Relaxed surfaces of Sc2Ca7O10 (P-1)

Miller indices refer to the conventional cell with roughly a = 5.8 Å, b = 6.7 Å, c = 7.4 Å, alpha = 76.3°, beta = 82.5°, gamma = 107.0°. A slab's termination, or an adsorbate's site, needn't be the most stable one. Unless it was free, the lattice is the bulk crystal's, which may come from another functional.

A (103) slab (35 Ca, 50 O and 10 Sc atoms), relaxed in r2SCAN:
95
Lattice="6.6695 0 0 0.1662 16.6447 0 0 0 24.5907" pbc="T T F"
O 1.604 1.639 7.488
Ca 0.134 6.518 7.515
Ca 3.5 9.79 7.547
Ca 3.425 3.33 7.576
O 5.41 8.512 7.626
O 5.244 11.485 7.626
Ca 0.166 13.22 7.574
Ca 3.504 13.211 7.625
O 1.877 14.892 7.634
O 5.127 1.624 7.685
O 1.513 4.599 7.682
O 1.599 8.486 7.654
O 1.767 11.499 7.681
Ca 0.205 16.57 7.652
O 5.342 4.665 7.831
Sc 0.178 9.903 7.798
O 5.13 14.878 7.814
Ca 3.454 16.642 7.761
Sc 0.156 3.137 7.893
O 6.739 13.286 9.822
O 6.635 3.329 9.922
O 3.661 3.446 9.907
Ca 1.833 4.854 9.93
Sc 5.101 4.903 9.877
O 0.085 6.467 9.917
Ca 1.886 8.108 9.889
Ca 5.116 8.141 9.874
O 0.192 9.896 9.868
O 3.574 13.238 9.949
Ca 5.042 1.531 9.976
O 3.465 9.845 10.045
Ca 5.184 11.544 10.006
Sc 5.234 14.826 9.99
Ca 1.831 14.885 9.999
O 6.659 16.283 9.954
O 3.589 6.404 10.076
Ca 1.813 11.579 10.06
O 3.714 16.35 10.084
Ca 0.172 3.118 12.239
Ca 3.414 3.152 12.214
O 5.191 4.83 12.183
O 5.071 8.273 12.174
O 5.063 14.989 12.182
O 5.04 1.433 12.317
O 1.91 8.215 12.273
Ca 0.168 9.832 12.334
Sc 3.561 9.776 12.338
O 4.983 11.24 12.291
Ca 3.558 13.147 12.295
O 2.133 15.053 12.3
Ca 0.279 16.461 12.256
Sc 3.555 16.517 12.253
O 1.879 1.376 12.417
O 1.759 4.819 12.407
Ca 0.109 6.531 12.351
Ca 3.536 6.497 12.377
O 2.054 11.304 12.409
O 3.361 3.244 14.515
O 3.402 9.943 14.507
Ca 5.303 14.715 14.531
O 3.651 16.449 14.545
Ca 1.908 8.117 14.615
O 0.458 10.01 14.637
Ca 5.286 11.409 14.591
Sc 1.882 11.467 14.601
O 3.542 13.056 14.642
Ca 1.932 14.749 14.585
Ca 1.834 1.508 14.717
Ca 5.064 1.541 14.702
O 0.196 3.181 14.674
Sc 1.849 4.745 14.713
Ca 5.117 4.794 14.661
O 3.289 6.203 14.684
O 0.316 6.32 14.669
O 0.255 16.397 14.723
O 0.378 13.007 14.769
Sc 0.125 6.511 16.698
O 1.608 4.983 16.76
Ca 3.663 9.651 16.829
O 1.986 11.416 16.777
Sc 0.269 16.39 16.793
O 5.352 1.163 16.936
O 5.437 5.049 16.908
O 1.823 8.025 16.906
Ca 0.241 9.723 16.939
O 5.349 14.794 16.91
O 1.54 1.136 16.964
Ca 3.525 6.318 17.015
O 5.24 11.401 16.957
Ca 0.28 13.073 17.016
Ca 3.613 13.082 16.966
O 1.873 14.809 16.965
Ca 3.616 16.503 17.044
Ca 0.147 3.131 17.076
O 5.346 8.009 17.103

A (120) slab (35 Ca, 50 O and 10 Sc atoms), relaxed in r2SCAN:
95
Lattice="7.3735 0 0 -0.0655 14.9785 0 0 0 24.8763" pbc="T T F"
O 2.153 0.758 7.567
Ca 0.113 7.601 7.668
O 2.378 7.84 7.745
Ca 4.353 9.062 7.661
O 6.519 9.633 7.749
Ca 6.106 11.96 7.673
Ca 2.949 13.436 7.71
O 6.752 2.188 7.821
Ca 1.585 2.974 7.787
O 3.757 3.853 7.802
Ca 6.006 4.505 7.762
O 5.075 6.621 7.805
O 0.691 13.154 7.814
O 5.327 14.367 7.764
Ca 4.452 1.462 7.854
O 0.917 5.272 7.906
Sc 3.041 5.966 7.909
Sc 0.183 0.084 7.974
O 3.917 11.32 7.965
O 2.945 5.98 9.897
O 0.046 0.01 9.996
Ca 6.784 9.798 9.994
Sc 3.757 11.256 10.002
O 3.107 13.194 10.042
Ca 6.826 2.274 10.141
O 1.506 3.364 10.098
O 6.122 4.616 10.074
Sc 0.859 5.296 10.145
O 0.129 7.409 10.059
Ca 2.303 8.31 10.073
O 4.479 9.083 10.076
O 5.905 11.949 10.096
Ca 0.854 12.76 10.061
Ca 5.145 14.255 10.066
O 4.649 1.572 10.249
Ca 3.774 3.728 10.165
Ca 5.215 6.789 10.161
O 1.681 10.555 10.332
O 3.713 11.249 12.199
O 0.777 5.241 12.259
Ca 0.252 0.065 12.391
Sc 4.532 1.492 12.416
Ca 1.663 3.033 12.42
O 3.934 3.455 12.441
Ca 5.968 4.546 12.448
Ca 0.239 7.523 12.428
O 2.274 8.614 12.435
O 6.87 9.848 12.401
O 0.886 12.691 12.442
Ca 3.071 13.524 12.438
O 5.255 14.357 12.434
O 6.711 2.221 12.475
Ca 4.544 9.037 12.457
Sc 1.675 10.577 12.46
Ca 5.955 12.004 12.485
O 5.43 6.828 12.617
O 2.495 0.82 12.677
O 4.526 1.514 14.544
O 1.559 10.497 14.627
Ca 0.993 5.28 14.715
Sc 5.348 6.774 14.731
Ca 2.433 8.341 14.711
Ca 6.754 9.795 14.735
O 0.302 0.121 14.78
O 1.728 2.987 14.8
Ca 3.904 3.759 14.803
O 6.079 4.66 14.818
O 0.086 7.453 14.802
O 4.702 8.706 14.778
Ca 0.997 12.793 14.811
O 3.035 13.854 14.835
Ca 5.288 14.288 14.816
Sc 2.451 0.813 14.874
Ca 6.797 2.271 14.882
O 6.161 12.06 14.88
O 3.262 6.089 14.979
O 2.29 0.75 16.911
Sc 6.025 11.985 16.902
Sc 3.166 6.103 16.967
O 5.29 6.797 16.971
Ca 1.756 10.608 17.022
O 7.062 2.436 17.127
O 3.829 4.23 17.131
O 1.132 5.448 17.071
Ca 0.201 7.564 17.114
O 2.45 8.216 17.075
Ca 4.623 9.096 17.089
O 6.828 9.881 17.055
O 0.815 12.681 17.112
O 5.451 13.894 17.062
Ca 0.102 0.109 17.203
Ca 1.855 3.007 17.216
Ca 6.095 4.468 17.208
Ca 3.193 13.611 17.166
O 4.054 11.312 17.309

A (-221) slab (35 Ca, 50 O and 10 Sc atoms), relaxed in r2SCAN:
95
Lattice="7.4529 0 0 0.1863 14.6692 0 0 0 25.168" pbc="T T F"
O 2.967 1.481 7.484
Ca 6.708 5.351 7.841
Ca 3.925 10.801 7.793
O 1.637 11.541 7.82
Ca 6.893 12.483 7.826
Ca 2.447 13.982 7.824
Ca 5.147 0.793 7.862
Ca 0.815 2.254 7.871
Ca 3.724 3.654 7.877
O 4.284 5.849 7.946
O 0.413 7.364 7.943
O 6.299 10.342 7.926
O 4.637 13.178 7.873
O 0.015 0.047 8.047
O 5.989 3.004 8.019
O 1.543 4.585 7.951
O 2.78 8.745 7.956
Sc 0.774 9.471 7.971
Sc 2.397 6.675 8.063
O 0.828 9.532 9.949
O 2.215 13.931 10.143
Sc 0.063 0.079 10.155
O 5.502 0.795 10.165
O 0.517 2.192 10.186
Sc 5.925 2.947 10.173
O 3.939 3.739 10.236
Ca 1.581 4.315 10.239
O 6.756 5.062 10.182
Ca 4.587 5.94 10.229
O 2.32 6.619 10.168
Ca 6.099 10.256 10.227
Ca 1.631 11.711 10.203
O 6.906 12.641 10.209
Ca 4.607 13.316 10.171
Ca 7.504 7.38 10.282
Ca 3.097 8.839 10.27
O 3.872 11.018 10.276
O 5.337 8.106 10.589
O 5.988 2.959 12.246
O 0.003 0.035 12.457
O 1.834 11.849 12.546
Ca 6.919 12.424 12.532
O 4.633 13.123 12.509
Ca 2.449 14.058 12.493
Ca 5.203 0.82 12.555
Ca 0.775 2.244 12.584
Ca 3.799 3.667 12.613
Ca 2.269 6.733 12.636
O 7.355 7.308 12.622
Sc 5.379 8.139 12.615
O 3.362 8.867 12.595
O 5.827 10.289 12.573
Sc 3.81 11.018 12.553
O 1.547 4.453 12.711
Ca 6.74 5.099 12.675
O 4.556 6.034 12.659
O 3.015 1.529 12.922
O 3.852 11.051 14.579
Ca 7.422 0.172 14.929
O 5.064 0.749 14.932
O 5.317 8.139 14.892
Ca 3.09 8.901 14.941
Ca 6.092 10.318 14.898
Ca 1.685 11.777 14.886
Ca 4.602 13.217 14.939
Sc 3.077 1.541 14.995
O 1.032 2.296 14.982
O 3.501 3.692 15.003
Sc 1.487 4.409 15.013
O 6.974 5.226 15.025
Ca 4.582 5.841 14.997
O 2.283 6.516 14.959
Ca 0.105 7.446 14.965
O 6.869 12.538 15
O 2.433 14.095 14.986
O 0.908 9.625 15.219
O 3.014 1.484 17.149
O 1.535 4.441 17.121
Sc 6.792 12.482 17.105
O 2.89 8.815 17.242
Sc 0.962 9.686 17.197
O 6.409 10.412 17.212
O 1.323 11.793 17.225
O 4.905 13.308 17.222
O 0.193 14.572 17.217
Ca 5.279 0.834 17.291
Ca 0.735 2.234 17.297
Ca 3.855 3.694 17.306
Ca 6.742 5.175 17.344
O 4.552 5.979 17.295
Ca 2.296 6.674 17.342
O 0.099 7.616 17.348
Ca 2.481 13.805 17.327
Ca 5.264 8.356 17.375
O 6.036 3.007 17.684

A (110) slab (21 Ca, 30 O and 6 Sc atoms), relaxed in r2SCAN:
57
Lattice="7.3735 0 0 -0.8251 10.0037 0 0 0 24.8693" pbc="T T F"
Ca 5.194 6.323 7.503
O 3.175 5.488 7.588
O -0.113 7.155 7.844
Ca 2.136 7.475 7.857
O 4.555 8.361 8.127
O 1.322 9.704 8.254
Sc -0.624 8.996 8.51
Ca 4.433 0.336 8.703
O 6.768 1.001 8.816
Ca 1.602 1.83 8.931
O 3.789 2.592 9.172
Ca 6.021 3.226 9.294
Sc 3.026 4.735 9.411
O 0.9 3.97 9.611
O 5.18 5.386 9.703
Ca 0.097 6.184 9.927
O 2.347 6.621 10.039
Ca 4.362 7.682 10.347
O 6.592 8.388 10.431
O 3.823 9.847 11.048
Ca 6.828 0.568 11.095
O 1.511 1.626 11.27
Ca 3.767 2.02 11.43
O 6.1 2.842 11.53
Sc 0.954 3.522 11.749
O 2.94 4.24 11.656
Ca 5.178 4.909 12.114
O 0.119 5.586 12.228
Ca 2.311 6.393 12.435
O 4.504 7.2 12.641
Ca -0.556 7.877 12.755
Sc 3.669 9.264 13.12
O 1.682 8.546 13.214
O 5.896 9.944 13.34
Ca 1.681 0.762 13.439
O 3.936 1.157 13.6
Ca 5.993 2.215 13.774
O 0.8 2.939 13.822
O 5.404 4.398 14.438
Ca 0.261 5.104 14.522
O 2.275 6.165 14.83
Ca 4.526 6.602 14.942
O -0.557 7.4 15.166
O 3.722 8.817 15.259
Sc 1.597 8.052 15.458
Ca 5.975 9.56 15.575
O 1.659 0.19 15.697
Ca 3.846 0.952 15.938
O 6.054 1.782 16.053
Ca 1.015 2.446 16.166
Sc 5.247 3.791 16.36
O 3.301 3.082 16.615
O 0.068 4.425 16.742
Ca 2.487 5.311 17.012
O 4.735 5.631 17.025
O 1.448 7.298 17.282
Ca 6.802 6.463 17.366
